Relaxed structures from a DFT study of gaseous CaMe; name: methylcalcium

They can include metastable forms and fragments. An ion may have rearranged or come apart. Learned potentials proposed many of the starting structures.

The neutral form of CaMe (1 C, 1 Ca and 3 H atoms, doublet), relaxed in ωB97X-D3(BJ):
5
pbc="F F F"
Ca -0.368 -0.777 1.963
C 0.036 0.077 -0.194
H -0.774 0.725 -0.561
H 0.952 0.685 -0.253
H 0.154 -0.71 -0.955

The cation of CaMe (1 C, 1 Ca and 3 H atoms, charge +1, singlet), relaxed in ωB97X-D3(BJ):
5
pbc="F F F"
Ca 1.553 0.836 -1.07
C -0.148 -0.08 0.102
H 0.039 -1.127 0.375
H -0.347 0.447 1.045
H -1.097 -0.077 -0.452

The anion of CaMe (1 C, 1 Ca and 3 H atoms, charge -1, singlet), relaxed in ωB97X-D3(BJ):
5
pbc="F F F"
Ca -0.366 -0.792 2.011
C 0.038 0.083 -0.21
H -0.779 0.734 -0.566
H 0.959 0.688 -0.268
H 0.148 -0.713 -0.968
